Relaxed surfaces of CaTlSi5Al3O16 (P-1)

Miller indices refer to the conventional cell with roughly a = 10.4 Å, b = 5.2 Å, c = 15.4 Å, alpha = 89.8°, beta = 90.1°, gamma = 120.0°. A slab's termination, or an adsorbate's site, needn't be the most stable one. Unless it was free, the lattice is the bulk crystal's, which may come from another functional.

A (101) slab (18 Al, 6 Ca, 96 O, 30 Si and 6 Tl atoms), relaxed in r2SCAN+rVV10:
156
Lattice="5.1784 0 0 -0.022 17.8254 0 0 0 37.8001" pbc="T T F"
O 5.135 2.252 7.741
O 0.43 12.319 7.913
O 3.096 7.453 8.026
O 3.909 10.082 8.05
O 1.251 17.622 8.064
Tl 1.057 6.276 8.254
Si 1.004 1.308 8.505
O 2.152 14.843 8.562
Si 4.515 11.431 8.724
Al 1.696 13.142 8.779
Si 3.459 8.715 8.881
O 2.357 2.005 8.97
Al 3.985 2.507 9.035
O 3.282 12.451 9.105
Al 1.908 16.449 9.15
O 2.198 9.18 9.846
Ca 4.129 14.54 9.801
O 5.08 1.161 9.906
O 4.784 8.38 9.871
O 3.462 16.827 9.929
O 4.163 3.942 9.951
O 0.116 10.893 10.067
O 0.819 13.449 10.308
Si 0.722 9.434 10.459
O 0.791 16.56 10.565
Si 4.692 17.561 10.664
Si 3.86 4.073 11.514
O 2.421 4.807 11.744
Si 1.353 13.498 11.818
O 2.818 14.261 11.762
O 0.848 9.325 12.064
O 3.83 2.64 12.228
O 5.001 4.999 12.23
O 4.464 17.769 12.267
O 1.41 12.101 12.525
O 0.343 14.546 12.62
Si 1.282 4.78 12.886
Tl 3.788 7.848 12.994
Al 3.893 14.145 13.146
Al 3.862 1.288 13.242
Al 1.28 10.543 13.241
Ca 1.299 16.558 13.186
O 1.323 3.373 13.701
O 2.231 0.89 13.845
O 1.573 6.028 13.864
O 3.885 12.635 13.866
O 2.765 10.203 14.089
O 3.281 15.505 14.114
O 0.118 10.492 14.534
Si 1.281 2.022 14.576
Si 3.879 11.235 14.621
O 4.922 1.461 14.664
Si 1.148 6.366 15.417
O 4.863 7.031 15.388
O 0.227 16.342 15.444
Si 3.892 15.731 15.604
O 2.201 7.427 16.008
O 1.848 2.264 16.092
O 1.188 4.996 16.232
O 3.588 11.613 16.2
O 3.876 14.309 16.364
O 2.96 16.836 16.368
Al 3.751 7.116 16.722
Tl 1.277 9.862 16.833
Al 1.289 16.489 16.864
Ca 3.877 1.14 17.006
Al 1.252 3.584 17.145
Si 3.836 12.889 17.153
O 4.796 3.174 17.714
O 3.804 5.665 17.666
O 4.128 8.49 17.733
O 1.225 15.011 17.669
O 0.749 0.037 17.823
O 0.057 12.671 17.928
O 2.645 12.889 18.24
Si 3.838 4.297 18.447
Si 1.23 13.657 18.495
O 2.317 3.668 18.566
O 2.862 0.866 19.234
Si 3.926 8.702 19.305
Si 1.34 0.237 19.353
O 2.511 9.471 19.56
O 5.1 9.689 19.872
O 4.429 4.498 19.978
O 0.382 1.36 20.086
O 3.931 7.348 20.132
O 1.028 13.87 20.067
O 1.352 16.695 20.135
Si 1.321 9.471 20.648
Al 3.926 0.95 20.655
Ca 1.302 3.395 20.794
Al 3.867 5.871 20.936
Tl 3.88 12.497 20.967
Al 1.405 15.244 21.078
O 2.197 5.524 21.432
O 1.28 8.051 21.436
O 1.569 10.746 21.6
O 3.969 17.364 21.568
O 3.331 2.27 21.708
O 2.956 14.933 21.793
Si 1.265 6.629 22.196
O 4.93 6.018 22.356
O 0.294 15.328 22.412
Si 4.008 15.993 22.383
O 0.257 3.073 23.136
Si 3.897 2.513 23.224
Si 1.278 11.125 23.179
O 5.039 11.867 23.266
O 1.876 6.855 23.686
O 2.392 12.157 23.711
O 1.271 9.725 23.934
O 3.584 16.331 23.936
O 2.948 3.644 23.955
O 3.855 1.161 24.099
Al 1.316 3.247 24.558
Ca 3.858 5.802 24.614
Al 3.876 11.817 24.559
Al 1.263 8.215 24.654
Tl 1.369 14.512 24.806
Si 3.874 17.58 24.914
O 4.813 7.814 25.18
O 3.747 10.259 25.275
O 0.693 4.591 25.533
O 1.349 1.894 25.572
O 0.155 17.361 25.571
O 4.309 13.035 25.736
O 2.338 8.099 26.038
Si 3.803 8.861 25.982
O 2.735 17.553 26.056
Si 1.319 0.461 26.286
Si 0.465 4.799 27.136
O 4.365 5.8 27.236
Si 4.435 12.925 27.341
O 4.338 8.911 27.492
O 5.041 11.466 27.733
O 1.015 0.592 27.85
O 0.098 3.374 27.894
O 1.695 5.533 27.871
O 0.373 13.98 27.929
Ca 1.027 7.82 27.999
O 2.958 13.18 27.954
Al 3.248 5.911 28.65
O 1.874 9.909 28.696
Al 1.194 2.027 28.765
O 2.821 2.53 28.83
Si 1.698 13.644 28.919
Al 3.461 9.218 29.021
Si 0.641 10.929 29.076
O 3.004 7.517 29.238
Si 4.174 3.226 29.295
Tl 4.1 16.084 29.546
O 3.905 4.738 29.736
O 1.247 12.278 29.751
O 2.061 14.907 29.774
O 4.726 10.04 29.887
O 0.043 2.283 30.06

A (211) slab (30 Al, 10 Ca, 160 O, 50 Si and 10 Tl atoms), relaxed in r2SCAN+rVV10 with the first 106 atoms held:
260
Lattice="16.2293 0 0 -4.9287 17.2559 0 0 0 29.3497" pbc="T T F"
Ca 14.184 6.427 12.101
Ca 11.701 15.022 12.136
Si 0.645 4.057 12.434
Al -0.978 9.852 12.447
Al 1.479 1.173 12.453
O 6.618 10.822 12.502
Si -1.853 12.705 12.451
O 9.114 2.423 12.63
O 7.646 7.143 12.623
O 5.292 15.859 12.596
O 3.091 1.606 12.697
O 2.181 4.465 12.709
O -0.365 13.162 12.7
O 0.608 10.325 12.763
O 0.398 2.508 12.912
Si 3.72 4.903 12.945
O -2.105 11.144 12.925
Si 4.595 2.024 12.965
Si 2.11 10.775 13.038
Al 1.261 13.628 13.036
O 5.794 13.357 13.212
O 4.646 3.625 13.292
O -0.378 5.025 13.273
Tl 5.281 8.584 13.292
O -2.899 13.668 13.288
O 14.278 0.004 13.397
O -1.339 8.381 13.396
O 11.902 8.641 13.39
O -3.892 16.999 13.403
O 13.316 3.36 13.521
O 8.293 4.759 13.501
O 10.909 11.973 13.505
Tl 2.729 17.057 13.501
O 2.216 12.283 13.582
Si 9.219 3.482 13.848
Si 8.344 6.36 13.828
Al 6.749 12.012 13.757
Si 5.9 14.865 13.755
O 12.541 5.876 13.882
O 10.115 14.496 13.869
O 7.402 15.315 14.03
O 10.758 3.92 14.085
O 9.848 6.778 14.097
O 8.375 12.478 14.093
O 5.293 1.242 14.171
O 3.825 5.961 14.163
O 2.718 9.781 14.198
Al 11.459 7.212 14.341
Si 9.863 12.935 14.343
O 1.392 14.818 14.291
Al 8.988 15.788 14.346
Si 12.293 4.327 14.359
Ca 14.984 1.958 14.692
Ca 12.539 10.619 14.657
Al -0.166 5.365 15.009
Si -1 8.249 14.991
Al -2.624 14.044 15.004
Si -3.498 16.897 15.007
O 4.973 15.014 15.058
O 8.575 2.795 15.152
O 7.469 6.615 15.187
O 6.001 11.335 15.179
O 2.918 0.098 15.256
O 1.445 5.798 15.253
O 0.536 8.657 15.265
O -1.038 14.517 15.32
Si 2.95 6.216 15.522
O -1.248 6.701 15.468
Si 2.075 9.095 15.502
O -3.75 15.336 15.481
Al 4.545 0.565 15.592
Si 0.464 14.967 15.594
O 9.078 0.293 15.768
O 0.384 0.604 15.845
O 3.001 7.817 15.848
O -2.023 9.217 15.829
Tl 3.636 12.776 15.848
O 10.257 12.833 15.947
O -0.609 3.935 15.96
O 12.632 4.196 15.953
O -2.984 12.573 15.953
Tl 6.012 3.993 16.058
O 11.671 7.552 16.077
O 6.647 8.952 16.058
O 9.264 16.165 16.061
O 0.57 16.475 16.138
Si 9.184 1.801 16.312
Al 5.103 16.204 16.314
O 13.398 1.432 16.425
Si 7.573 7.674 16.404
O 10.896 10.068 16.438
Si 6.698 10.552 16.385
O 10.686 2.251 16.586
O 9.112 8.112 16.641
O 6.73 16.671 16.65
O 3.647 5.434 16.727
O 2.18 10.153 16.72
O 8.203 10.97 16.653
O 4.675 1.755 16.848
O 1.073 13.974 16.754
Al 12.272 2.725 16.903
Si 10.648 8.52 16.915
Al 9.814 11.404 16.897
Si 8.217 17.128 16.899
Ca 13.339 6.15 17.249
Ca 10.893 14.811 17.214
Tl 6.451 13.599 5.887
O 6.61 15.297 7.35
O 7.574 11.964 7.445
Tl 6.693 9.734 7.97
O 13.399 6.074 8.66
O -1.911 8.689 8.681
Si 7.344 15.444 8.731
O -4.545 17.248 8.741
O 12.583 3.563 8.844
O -0.908 4.379 8.785
O 11.24 7.887 8.811
O 9.89 12.162 8.803
Si 8.227 12.477 8.801
O -3.595 12.931 8.823
O 10.771 14.686 8.811
O 8.559 16.561 8.757
O 5.28 1.886 8.86
O 4.578 5.868 8.981
Al 12.942 7.62 9.124
Si 13.747 4.635 9.204
O 8.073 14.03 9.194
Al 10.195 16.233 9.193
Tl 6.232 4.141 9.328
Si 11.041 13.211 9.276
O 0.891 9.04 9.532
O 3.212 0.398 9.642
O 8.714 6.957 9.646
O -0.674 14.423 9.578
Ca -0.396 2.214 9.702
Al 0.316 5.431 9.736
O 1.975 5.803 9.699
Si -0.63 8.516 9.732
Ca -2.869 10.83 9.74
Al -2.407 14.011 9.714
Al 11.101 3.864 9.757
Si 10.307 6.986 9.779
Si -3.238 17.116 9.765
O 9.582 2.997 9.904
Si 4.79 0.964 10
O 7.471 11.647 10.008
O 6.248 15.712 9.968
O 10.931 5.549 10.075
Si 3.526 6.243 10.074
O 0.611 16.695 10.198
O -0.581 6.944 10.252
O -3.143 15.529 10.265
Si 0.452 15.154 10.417
O 3.395 7.857 10.458
Al 2.323 9.138 10.525
O 7.352 9.149 10.666
O -1.255 9.576 10.807
O 1.041 0.876 10.853
O 0.294 4.093 10.887
O 13.72 4.523 10.898
O -2.242 12.723 10.891
O 11.06 13.029 10.93
O 9.985 0.594 11.016
O 12.804 7.858 10.959
O 10.064 16.431 10.998
Al 8.25 7.772 11.119
Si 9.953 2.175 11.235
O 14.207 1.711 11.32
O 10.243 7.927 11.29
O 11.755 10.253 11.29
Si 7.632 10.633 11.263
Si 6.014 16.562 11.298
O 11.49 2.891 11.364
O 1.454 14.47 11.413
O 5.209 1.611 11.489
O 4.089 5.62 11.554
O 2.825 10.384 11.614
O 9.161 10.718 11.742
O 7.462 17.168 11.699
Si 13.969 0.145 11.806
Al 13.191 3.074 11.775
Si 11.652 8.697 11.759
Al 10.629 11.56 11.819
Al 0.665 1.016 17.531
Si -2.676 12.431 17.544
O 2.132 1.859 17.607
Si -0.358 3.879 17.591
Al -1.898 9.502 17.575
O 8.469 2.192 17.736
O -1.097 12.665 17.651
O 7.205 6.956 17.795
O 6.084 10.965 17.861
O 4.911 15.363 17.936
O -0.197 9.685 17.986
O -2.914 10.865 18.03
Si 3.662 1.944 18.087
O -0.462 2.324 18.06
O 1.05 4.649 18.06
Si 1.34 10.402 18.114
Si 0.351 13.271 18.052
Al 3.043 4.804 18.231
O 1.308 11.982 18.334
O 14.718 4.719 18.391
O -3.7 13.402 18.352
O -4.696 16.803 18.42
O 12.549 3.001 18.542
O 13.803 8.053 18.451
O 10.999 8.483 18.462
O 10.252 11.701 18.497
O 8.607 17.11 18.459
O 3.942 3.428 18.684
Al 8.97 3.438 18.825
O 7.898 4.719 18.892
Si 5.913 14.679 18.933
O 11.875 5.632 19.098
O 9.507 14.303 19.084
O 5.754 13.137 19.152
O 3.822 0.929 19.341
Si 7.767 6.334 19.276
O 0.362 7.028 19.275
Si 6.504 11.612 19.35
O 1.711 9.58 19.446
O 0.117 14.12 19.382
Ca 14.162 1.746 19.609
Si 11.923 4.06 19.618
Si 0.987 5.59 19.571
Al 10.977 7.145 19.614
Al 0.193 8.713 19.593
Ca 11.69 10.363 19.647
Si 9.603 12.717 19.585
Al 8.771 15.821 19.635
O 2.58 5.62 19.704
O 9.318 6.773 19.651
O 8.081 12.178 19.707
O 10.403 3.537 19.817
O 7.039 15.409 19.772
Tl 5.061 8.436 20.022
Si 13.776 7.941 20.145
Si -4.677 16.621 20.073
Al 14.581 4.957 20.225
Al -3.831 13.6 20.157
O -1.709 15.802 20.156
O 6.715 6.709 20.369
Si 3.067 0.1 20.549
O 1.403 0.415 20.547
O 0.054 4.69 20.539
O -1.289 9.014 20.506
O 6.014 10.691 20.49
O 11.823 15.147 20.539
O 9.959 16.901 20.527
O 12.201 8.197 20.565
O 10.909 12.584 20.609
O -2.194 13.271 20.593
Si -0.979 14.389 20.618
O 13.204 3.888 20.669
O 14.124 6.502 20.69
Tl 4.6 2.842 21.38
O 3.719 0.612 21.905
O -0.245 14.536 22
Tl -0.086 16.233 23.463
